Relaxed structures from a DFT study of Ta on Al's site at the 1/2⟨110⟩ edge dislocation in Al (Fm-3m)

They can include metastable forms and reference structures, such as a clean host or a free molecule. Learned potentials proposed many of the starting structures, and made any amorphous part.

The defect in the dipole's cell (Al743Ta), relaxed in PBEsol with the first 506 atoms held:
744
Lattice="44.2214 0 0 0.0733 27.8419 2.4589 0 0 9.8355" pbc="T T T"
Al 5.705 1.381 0.748
Al 17.616 1.38 0.744
Al 8.663 1.494 0.717
Al 11.652 1.538 0.703
Al 14.649 1.497 0.713
Al 41.128 0.952 0.814
Al 44.054 1.094 0.795
Al 2.763 1.239 0.775
Al 20.571 1.227 0.774
Al 29.549 7.71 0.784
Al 32.38 7.662 0.786
Al 35.214 7.672 0.785
Al 38.047 7.735 0.78
Al 26.724 7.805 0.781
Al 40.875 7.838 0.775
Al 23.913 7.932 0.781
Al 43.688 7.966 0.775
Al 2.254 8.104 0.787
Al 21.132 8.079 0.795
Al 18.395 8.247 0.841
Al 4.997 8.258 0.827
Al 7.69 8.405 0.917
Al 15.707 8.394 0.939
Al 10.361 8.413 1.019
Al 13.035 8.398 1.031
Al 7.086 3.719 1.524
Al 16.238 3.718 1.517
Al 10.112 3.793 1.476
Al 13.195 3.79 1.47
Al 39.597 3.172 1.621
Al 42.499 3.298 1.605
Al 1.188 3.435 1.587
Al 22.164 3.411 1.589
Al 4.118 3.578 1.564
Al 19.221 3.568 1.561
Al 30.992 10.008 1.591
Al 33.796 9.988 1.591
Al 36.602 10.023 1.591
Al 28.193 10.083 1.593
Al 39.405 10.11 1.591
Al 25.406 10.202 1.598
Al 42.198 10.234 1.595
Al 0.751 10.38 1.605
Al 22.637 10.352 1.61
Al 3.505 10.539 1.625
Al 19.889 10.521 1.634
Al 41.995 17.297 1.618
Al 0.529 17.454 1.637
Al 3.306 17.599 1.646
Al 20.097 17.596 1.641
Al 6.101 17.719 1.649
Al 17.312 17.719 1.646
Al 8.904 17.8 1.65
Al 11.71 17.828 1.65
Al 14.514 17.8 1.649
Al 6.241 10.697 1.658
Al 17.155 10.689 1.668
Al 8.977 10.79 1.696
Al 11.7 10.8 1.716
Al 14.421 10.78 1.704
Al 11.655 6.036 2.095
Al 8.524 6.027 2.199
Al 14.783 6.018 2.173
Al 5.454 5.922 2.335
Al 17.883 5.912 2.322
Al 32.364 5.342 2.441
Al 29.497 5.393 2.436
Al 35.23 5.352 2.439
Al 38.097 5.42 2.431
Al 26.625 5.492 2.425
Al 40.967 5.527 2.42
Al 23.745 5.62 2.411
Al 43.842 5.652 2.407
Al 2.512 5.784 2.388
Al 20.845 5.761 2.386
Al 37.968 12.394 2.403
Al 40.745 12.508 2.413
Al 43.51 12.657 2.426
Al 2.047 12.819 2.445
Al 21.346 12.799 2.448
Al 1.468 26.739 2.443
Al 4.394 26.88 2.424
Al 19.069 26.879 2.423
Al 7.321 27.003 2.404
Al 16.133 27.007 2.401
Al 4.802 12.976 2.467
Al 18.598 12.964 2.473
Al 7.563 13.094 2.491
Al 10.326 13.146 2.512
Al 13.083 13.143 2.515
Al 15.841 13.085 2.497
Al 43.249 19.729 2.456
Al 1.818 19.867 2.466
Al 4.633 19.992 2.464
Al 18.784 19.995 2.46
Al 7.463 20.091 2.46
Al 10.297 20.148 2.455
Al 13.13 20.15 2.454
Al 15.961 20.096 2.456
Al 42.76 26.595 2.463
Al 1.297 1.166 3.244
Al 4.233 1.311 3.221
Al 19.095 1.305 3.219
Al 7.181 1.444 3.191
Al 16.135 1.446 3.186
Al 10.153 1.526 3.166
Al 13.155 1.528 3.164
Al 30.964 7.679 3.245
Al 33.797 7.66 3.245
Al 36.631 7.697 3.241
Al 28.135 7.753 3.241
Al 39.463 7.782 3.236
Al 25.316 7.866 3.239
Al 42.284 7.9 3.233
Al 0.865 8.034 3.237
Al 22.517 8.003 3.244
Al 42.077 14.936 3.246
Al 39.665 0.886 3.283
Al 42.591 1.023 3.263
Al 3.632 8.179 3.261
Al 19.757 8.16 3.271
Al 6.349 8.34 3.325
Al 17.047 8.333 3.343
Al 0.611 15.098 3.266
Al 20.027 15.244 3.281
Al 3.373 15.255 3.282
Al 6.145 15.385 3.292
Al 17.263 15.379 3.293
Al 8.927 15.467 3.3
Al 11.709 15.494 3.305
Al 14.488 15.464 3.302
Al 0.233 22.114 3.297
Al 3.112 22.243 3.283
Al 5.983 22.359 3.272
Al 8.851 22.444 3.263
Al 14.583 22.448 3.261
Al 17.453 22.364 3.269
Al 11.717 22.477 3.258
Al 9.027 8.428 3.433
Al 11.697 8.394 3.499
Al 14.37 8.41 3.452
Al 11.652 3.796 3.923
Al 2.65 3.506 4.036
Al 20.697 3.488 4.035
Al 17.735 3.647 4
Al 5.596 3.651 4.005
Al 8.59 3.769 3.958
Al 14.726 3.768 3.95
Al 32.394 9.991 4.05
Al 35.199 9.999 4.049
Al 38.005 10.061 4.05
Al 38.147 3.118 4.088
Al 41.047 3.233 4.072
Al 23.627 3.337 4.059
Al 43.952 3.366 4.055
Al 29.592 10.04 4.051
Al 26.798 10.138 4.054
Al 40.803 10.168 4.051
Al 24.019 10.274 4.062
Al 43.587 10.305 4.057
Al 21.261 10.434 4.079
Al 2.13 10.458 4.072
Al 4.874 10.62 4.099
Al 18.521 10.609 4.109
Al 15.787 10.747 4.146
Al 7.609 10.757 4.136
Al 43.371 17.377 4.088
Al 1.915 17.529 4.102
Al 4.702 17.663 4.107
Al 18.706 17.662 4.103
Al 7.502 17.765 4.108
Al 10.307 17.821 4.109
Al 13.113 17.821 4.108
Al 15.914 17.766 4.107
Al 42.873 24.327 4.119
Al 1.567 24.467 4.101
Al 4.472 24.598 4.084
Al 18.979 24.6 4.082
Al 7.372 24.71 4.068
Al 16.072 24.715 4.065
Al 10.271 24.779 4.057
Al 13.17 24.782 4.056
Al 10.341 10.801 4.169
Al 13.059 10.794 4.173
Al 10.096 6.039 4.586
Al 13.213 6.032 4.57
Al 6.968 5.985 4.738
Al 16.353 5.978 4.715
Al 19.376 5.836 4.822
Al 3.973 5.853 4.828
Al 11.724 27.094 4.846
Al 33.797 5.339 4.899
Al 28.062 5.438 4.89
Al 30.931 5.361 4.898
Al 36.663 5.38 4.894
Al 39.532 5.47 4.885
Al 25.187 5.554 4.878
Al 42.403 5.588 4.873
Al 1.063 5.718 4.858
Al 22.299 5.689 4.859
Al 39.358 12.445 4.867
Al 42.129 12.58 4.878
Al 0.669 12.738 4.894
Al 22.72 12.714 4.894
Al 3.424 12.899 4.914
Al 19.973 12.884 4.919
Al 6.181 13.042 4.938
Al 17.221 13.032 4.944
Al 0.419 19.799 4.922
Al 3.223 19.931 4.925
Al 6.047 20.046 4.921
Al 17.374 20.05 4.917
Al 8.88 20.126 4.916
Al 14.546 20.129 4.914
Al 11.713 20.156 4.913
Al 41.292 26.522 4.933
Al 44.226 26.667 4.911
Al 2.931 26.811 4.892
Al 20.538 26.804 4.893
Al 5.857 26.946 4.872
Al 17.601 26.947 4.871
Al 8.787 27.05 4.854
Al 14.664 27.054 4.852
Al 8.945 13.128 4.961
Al 14.462 13.121 4.967
Al 11.705 13.151 4.976
Al 8.663 1.494 5.635
Al 11.652 1.538 5.621
Al 14.649 1.497 5.631
Al 41.128 0.952 5.732
Al 44.054 1.094 5.713
Al 2.763 1.239 5.692
Al 20.571 1.227 5.692
Al 5.705 1.381 5.666
Al 17.616 1.38 5.662
Al 29.549 7.71 5.702
Al 32.38 7.662 5.704
Al 35.214 7.672 5.702
Al 38.047 7.735 5.698
Al 26.724 7.805 5.698
Al 40.875 7.838 5.693
Al 23.913 7.932 5.698
Al 43.688 7.966 5.693
Al 2.254 8.104 5.704
Al 21.132 8.079 5.712
Al 4.997 8.258 5.745
Al 40.7 14.858 5.694
Al 43.454 15.017 5.716
Al 1.99 15.178 5.734
Al 21.405 15.164 5.73
Al 4.758 15.325 5.746
Al 18.647 15.317 5.747
Al 1.674 22.179 5.749
Al 4.548 22.304 5.736
Al 18.89 22.308 5.734
Al 7.418 22.407 5.726
Al 16.018 22.412 5.723
Al 10.284 22.468 5.719
Al 13.15 22.47 5.718
Al 18.395 8.247 5.759
Al 7.69 8.405 5.835
Al 7.536 15.433 5.756
Al 15.876 15.428 5.757
Al 10.318 15.488 5.762
Al 13.099 15.486 5.763
Al 43.008 22.048 5.767
Al 10.361 8.413 5.937
Al 13.035 8.397 5.948
Al 15.707 8.394 5.856
Al 7.086 3.719 6.442
Al 16.238 3.718 6.435
Al 10.112 3.792 6.393
Al 13.195 3.789 6.388
Al 39.597 3.172 6.539
Al 42.499 3.298 6.522
Al 1.188 3.435 6.505
Al 22.164 3.411 6.507
Al 4.118 3.578 6.481
Al 19.221 3.568 6.479
Al 30.992 10.008 6.509
Al 33.796 9.988 6.508
Al 36.602 10.023 6.508
Al 28.193 10.083 6.511
Al 39.405 10.11 6.509
Al 25.406 10.202 6.516
Al 42.198 10.234 6.512
Al 0.751 10.38 6.522
Al 22.637 10.352 6.528
Al 3.505 10.539 6.543
Al 41.995 17.297 6.536
Al 5.922 24.658 6.534
Al 17.525 24.662 6.532
Al 8.822 24.752 6.52
Al 11.72 24.79 6.514
Al 14.621 24.756 6.518
Al 19.889 10.521 6.552
Al 6.241 10.697 6.576
Al 17.155 10.689 6.586
Al 8.977 10.79 6.614
Al 11.7 10.8 6.634
Al 14.421 10.78 6.622
Al 0.529 17.454 6.555
Al 3.306 17.599 6.564
Al 20.097 17.596 6.559
Al 6.101 17.719 6.567
Al 17.312 17.719 6.564
Al 8.904 17.8 6.567
Al 11.71 17.828 6.567
Al 14.514 17.8 6.566
Al 0.112 24.398 6.568
Al 3.02 24.534 6.551
Al 11.655 6.036 7.013
Al 8.525 6.027 7.116
Al 14.782 6.018 7.09
Al 17.883 5.912 7.24
Al 38.097 5.42 7.349
Al 26.625 5.492 7.343
Al 40.967 5.527 7.338
Al 23.745 5.62 7.328
Al 43.842 5.652 7.325
Al 2.512 5.784 7.306
Al 20.845 5.761 7.304
Al 5.454 5.922 7.253
Al 37.968 12.394 7.321
Al 40.745 12.508 7.331
Al 43.51 12.657 7.344
Al 4.394 26.88 7.342
Al 19.069 26.879 7.341
Al 7.321 27.003 7.321
Al 16.133 27.007 7.319
Al 10.255 27.081 7.307
Al 13.195 27.084 7.307
Al 32.364 5.342 7.358
Al 29.497 5.393 7.354
Al 35.23 5.352 7.356
Al 2.047 12.819 7.362
Al 21.346 12.799 7.365
Al 4.802 12.976 7.385
Al 18.598 12.964 7.391
Al 7.563 13.094 7.408
Al 10.326 13.146 7.43
Al 13.083 13.143 7.433
Al 15.841 13.085 7.415
Al 43.249 19.729 7.374
Al 1.818 19.867 7.383
Al 4.633 19.992 7.382
Al 18.784 19.995 7.377
Al 7.463 20.091 7.377
Al 10.297 20.148 7.373
Al 13.13 20.15 7.372
Al 15.961 20.096 7.374
Al 42.76 26.595 7.38
Al 1.468 26.739 7.361
Al 4.233 1.311 8.139
Al 19.095 1.305 8.136
Al 7.181 1.444 8.108
Al 16.135 1.446 8.104
Al 10.153 1.526 8.083
Al 13.154 1.528 8.081
Al 39.665 0.886 8.2
Al 42.591 1.023 8.18
Al 1.297 1.166 8.161
Al 30.964 7.68 8.162
Al 33.797 7.66 8.162
Al 36.631 7.697 8.159
Al 28.135 7.753 8.158
Al 39.463 7.782 8.153
Al 25.316 7.866 8.156
Al 42.284 7.9 8.15
Al 0.865 8.034 8.155
Al 22.518 8.003 8.161
Al 3.632 8.179 8.178
Al 19.757 8.159 8.188
Al 6.349 8.34 8.242
Al 42.077 14.936 8.164
Al 0.611 15.098 8.184
Al 20.027 15.244 8.198
Al 3.373 15.255 8.199
Al 6.145 15.385 8.21
Al 17.263 15.379 8.211
Al 8.927 15.467 8.218
Al 11.709 15.494 8.223
Al 14.488 15.464 8.22
Al 0.233 22.114 8.215
Al 3.112 22.243 8.201
Al 5.983 22.359 8.19
Al 8.851 22.444 8.18
Al 14.583 22.448 8.178
Al 17.453 22.364 8.187
Al 11.717 22.477 8.176
Al 17.047 8.334 8.26
Al 9.026 8.428 8.35
Al 11.697 8.394 8.416
Al 14.37 8.41 8.369
Al 11.652 3.796 8.841
Al 17.735 3.647 8.917
Al 5.597 3.651 8.922
Al 8.59 3.769 8.875
Al 14.726 3.768 8.867
Al 38.147 3.118 9.005
Al 41.047 3.233 8.989
Al 23.627 3.337 8.976
Al 43.952 3.366 8.972
Al 2.649 3.506 8.953
Al 20.697 3.488 8.953
Al 29.592 10.04 8.968
Al 32.394 9.991 8.967
Al 35.199 9.999 8.967
Al 26.798 10.138 8.971
Al 38.005 10.061 8.967
Al 40.803 10.168 8.969
Al 24.019 10.274 8.979
Al 43.587 10.305 8.975
Al 21.261 10.434 8.996
Al 2.13 10.458 8.99
Al 4.874 10.62 9.017
Al 18.522 10.609 9.026
Al 43.371 17.377 9.005
Al 1.915 17.529 9.019
Al 4.702 17.663 9.024
Al 18.706 17.662 9.021
Al 7.502 17.765 9.025
Al 10.307 17.821 9.026
Al 13.113 17.821 9.025
Al 15.914 17.766 9.024
Al 42.874 24.327 9.037
Al 1.567 24.467 9.018
Al 4.472 24.598 9.001
Al 18.979 24.6 8.999
Al 7.372 24.71 8.985
Al 16.072 24.715 8.983
Al 10.271 24.779 8.975
Al 13.17 24.782 8.974
Al 15.787 10.747 9.063
Al 7.609 10.757 9.053
Al 10.341 10.801 9.086
Al 13.059 10.794 9.09
Al 10.095 6.039 9.503
Al 13.213 6.032 9.488
Al 16.352 5.978 9.631
Al 19.376 5.836 9.739
Al 3.973 5.853 9.745
Al 6.968 5.985 9.654
Al 33.797 5.339 9.816
Al 28.062 5.438 9.807
Al 30.931 5.361 9.815
Al 36.663 5.38 9.811
Al 39.532 5.47 9.802
Al 25.187 5.554 9.795
Al 42.403 5.588 9.79
Al 1.063 5.718 9.775
Al 22.299 5.689 9.777
Al 39.358 12.445 9.784
Al 42.129 12.58 9.795
Al 0.669 12.738 9.811
Al 22.72 12.714 9.812
Al 3.424 12.899 9.832
Al 19.973 12.884 9.837
Al 0.419 19.799 9.839
Al 3.223 19.932 9.842
Al 6.047 20.046 9.838
Al 17.374 20.05 9.834
Al 8.88 20.126 9.833
Al 14.546 20.129 9.831
Al 11.713 20.156 9.83
Al 44.226 26.667 9.828
Al 2.931 26.811 9.81
Al 20.538 26.804 9.81
Al 5.857 26.946 9.79
Al 17.601 26.948 9.788
Al 8.787 27.05 9.771
Al 11.724 27.094 9.764
Al 14.664 27.054 9.77
Al 6.181 13.042 9.855
Al 17.221 13.032 9.861
Al 8.945 13.128 9.878
Al 14.462 13.122 9.884
Al 11.705 13.151 9.893
Al 41.292 26.522 9.85
Al 40.7 14.858 10.611
Al 43.454 15.017 10.633
Al 21.405 15.164 10.648
Al 7.418 22.407 10.643
Al 16.018 22.412 10.64
Al 10.284 22.468 10.636
Al 13.15 22.47 10.635
Al 1.99 15.178 10.651
Al 4.758 15.325 10.664
Al 18.647 15.317 10.664
Al 7.536 15.433 10.673
Al 15.876 15.428 10.674
Al 10.318 15.488 10.68
Al 13.099 15.486 10.681
Al 43.008 22.048 10.684
Al 1.674 22.179 10.666
Al 4.548 22.304 10.654
Al 18.89 22.308 10.651
Al 17.525 24.662 11.449
Al 8.822 24.751 11.437
Al 11.72 24.79 11.431
Al 14.621 24.756 11.435
Al 0.112 24.398 11.485
Al 3.02 24.534 11.468
Al 5.922 24.658 11.452
Al 10.255 27.081 12.225
Al 13.195 27.084 12.224
Al 38.193 0.815 0.835
Al 26.454 0.916 0.826
Al 23.517 1.065 0.8
Al 32.329 0.731 0.866
Al 35.262 0.73 0.852
Al 29.384 0.802 0.856
Al 31.083 17.043 1.545
Al 33.791 17.039 1.519
Al 36.515 17.047 1.534
Al 33.801 3.029 1.646
Al 27.991 3.143 1.631
Al 30.898 3.057 1.644
Al 36.698 3.069 1.637
Al 25.083 3.266 1.612
Al 28.353 17.133 1.564
Al 39.258 17.133 1.58
Al 25.615 17.271 1.599
Al 22.869 17.446 1.626
Al 32.408 19.482 2.139
Al 35.105 19.454 2.159
Al 29.763 19.41 2.332
Al 37.798 19.427 2.304
Al 32.407 12.324 2.393
Al 35.188 12.333 2.393
Al 29.629 12.376 2.399
Al 26.855 12.479 2.409
Al 24.097 12.632 2.425
Al 27.079 19.53 2.396
Al 40.499 19.577 2.411
Al 24.372 19.722 2.445
Al 22.007 26.727 2.446
Al 21.596 19.867 2.458
Al 33.855 26.267 2.54
Al 36.844 26.31 2.523
Al 27.911 26.415 2.509
Al 39.815 26.449 2.487
Al 24.958 26.561 2.479
Al 30.869 26.321 2.564
Al 22.046 1.145 3.246
Al 31.042 14.686 3.188
Al 33.801 14.666 3.177
Al 36.555 14.705 3.192
Al 28.283 14.764 3.208
Al 39.32 14.79 3.22
Al 25.532 14.914 3.232
Al 33.8 0.731 3.32
Al 30.855 0.768 3.328
Al 36.73 0.767 3.303
Al 27.916 0.863 3.302
Al 24.985 0.99 3.272
Al 22.782 15.081 3.26
Al 26.185 21.954 3.344
Al 41.541 21.981 3.321
Al 23.228 22.111 3.311
Al 20.334 22.244 3.282
Al 38.544 21.842 3.41
Al 29.249 21.846 3.474
Al 35.344 21.798 3.532
Al 32.167 21.802 3.561
Al 29.714 17.04 4.012
Al 32.441 17.014 3.981
Al 35.146 17.047 3.972
Al 37.88 17.083 4.013
Al 26.981 17.186 4.048
Al 32.35 3.033 4.107
Al 35.252 3.042 4.103
Al 29.445 3.093 4.099
Al 26.537 3.203 4.082
Al 40.622 17.215 4.06
Al 24.242 17.359 4.077
Al 21.486 17.525 4.093
Al 39.924 24.18 4.149
Al 24.852 24.295 4.121
Al 21.895 24.46 4.106
Al 33.782 24.011 4.236
Al 36.9 24.037 4.174
Al 27.834 24.15 4.179
Al 30.795 24.102 4.314
Al 33.77 19.472 4.583
Al 31.12 19.361 4.723
Al 36.449 19.422 4.678
Al 28.443 19.479 4.795
Al 39.141 19.495 4.822
Al 31.017 12.347 4.856
Al 33.795 12.323 4.851
Al 28.242 12.424 4.864
Al 36.579 12.358 4.856
Al 25.474 12.553 4.875
Al 25.744 19.634 4.894
Al 41.866 19.656 4.897
Al 22.99 19.796 4.913
Al 20.192 19.934 4.919
Al 26.433 26.487 4.948
Al 23.48 26.641 4.919
Al 32.37 26.314 5.033
Al 35.355 26.277 4.985
Al 29.379 26.387 5.014
Al 38.335 26.374 4.963
Al 32.422 14.671 5.637
Al 35.179 14.678 5.636
Al 26.45 0.923 5.748
Al 23.515 1.068 5.719
Al 29.662 14.718 5.66
Al 37.939 14.737 5.662
Al 26.906 14.831 5.681
Al 24.158 14.998 5.708
Al 32.324 0.736 5.787
Al 35.267 0.74 5.776
Al 29.387 0.804 5.778
Al 38.197 0.821 5.753
Al 40.065 21.908 5.81
Al 24.686 22.038 5.787
Al 21.773 22.178 5.752
Al 36.982 21.795 5.937
Al 27.652 21.891 5.856
Al 30.744 21.798 5.993
Al 33.843 21.788 6.042
Al 31.084 17.016 6.446
Al 33.802 17.02 6.438
Al 36.517 17.042 6.45
Al 25.083 3.266 6.532
Al 28.349 17.109 6.49
Al 39.255 17.134 6.495
Al 25.616 17.279 6.522
Al 22.866 17.447 6.544
Al 33.799 3.028 6.566
Al 27.993 3.143 6.551
Al 30.898 3.055 6.565
Al 36.697 3.071 6.557
Al 38.425 24.103 6.624
Al 26.304 24.229 6.604
Al 41.404 24.254 6.59
Al 23.362 24.382 6.575
Al 20.434 24.531 6.553
Al 35.4 24.021 6.668
Al 29.286 24.099 6.716
Al 32.322 24.038 6.757
Al 32.482 19.419 7.087
Al 35.155 19.419 7.085
Al 29.789 19.397 7.176
Al 37.819 19.422 7.218
Al 32.405 12.324 7.312
Al 35.186 12.332 7.31
Al 29.628 12.374 7.319
Al 26.856 12.485 7.329
Al 24.096 12.632 7.342
Al 27.124 19.558 7.337
Al 40.506 19.576 7.328
Al 24.386 19.722 7.37
Al 21.596 19.864 7.376
Al 36.856 26.327 7.436
Al 27.895 26.434 7.436
Al 39.816 26.446 7.407
Al 24.947 26.572 7.39
Al 22.006 26.724 7.367
Al 30.869 26.327 7.476
Al 33.876 26.295 7.465
Al 31.041 14.683 8.11
Al 33.801 14.66 8.09
Al 36.562 14.692 8.107
Al 28.283 14.767 8.129
Al 39.323 14.787 8.137
Al 30.854 0.744 8.24
Al 33.792 0.717 8.242
Al 27.923 0.85 8.221
Al 36.734 0.771 8.227
Al 24.983 0.992 8.194
Al 22.043 1.147 8.165
Al 25.532 14.917 8.154
Al 22.784 15.085 8.177
Al 41.543 21.981 8.242
Al 23.226 22.105 8.218
Al 20.335 22.243 8.203
Al 38.552 21.84 8.315
Al 26.204 21.968 8.3
Al 29.239 21.833 8.398
Al 32.281 21.774 8.507
Al 35.352 21.771 8.503
Al 32.448 17.001 8.901
Al 35.165 17.01 8.899
Al 29.715 17.076 8.928
Al 37.893 17.069 8.933
Al 32.347 3.027 9.026
Al 35.248 3.039 9.02
Al 29.448 3.088 9.019
Al 26.54 3.199 8.999
Al 26.984 17.192 8.967
Al 40.627 17.212 8.976
Al 24.245 17.367 8.993
Al 21.486 17.522 9.014
Al 24.828 24.305 9.049
Al 21.897 24.456 9.021
Al 33.882 24.048 9.142
Al 36.914 24.04 9.11
Al 27.77 24.168 9.09
Al 39.922 24.178 9.062
Al 30.796 24.019 9.188
Al 31.163 19.372 9.529
Al 33.844 19.39 9.52
Al 36.494 19.402 9.611
Al 39.158 19.49 9.745
Al 31.017 12.347 9.776
Al 33.795 12.323 9.77
Al 28.244 12.422 9.782
Al 36.577 12.358 9.774
Al 25.475 12.555 9.791
Al 28.514 19.512 9.75
Al 25.781 19.648 9.803
Al 41.873 19.657 9.815
Al 22.997 19.789 9.829
Al 20.197 19.933 9.838
Al 23.483 26.644 9.839
Al 29.385 26.347 9.908
Al 32.359 26.278 9.925
Al 35.372 26.293 9.917
Al 38.332 26.376 9.881
Al 26.419 26.496 9.873
Al 29.663 14.74 10.577
Al 32.422 14.681 10.56
Al 35.176 14.68 10.559
Al 37.938 14.737 10.585
Al 26.907 14.835 10.598
Al 24.155 14.994 10.621
Al 40.063 21.911 10.728
Al 24.675 22.033 10.697
Al 21.779 22.176 10.669
Al 27.76 21.902 10.814
Ta 30.718 21.708 10.885
Al 33.708 21.785 10.922
Al 37.007 21.8 10.858
Al 38.433 24.111 11.547
Al 26.337 24.21 11.521
Al 41.399 24.254 11.507
Al 23.36 24.385 11.497
Al 20.439 24.53 11.468
Al 32.246 24.013 11.618
Al 35.34 23.989 11.583
Al 29.34 24.074 11.589
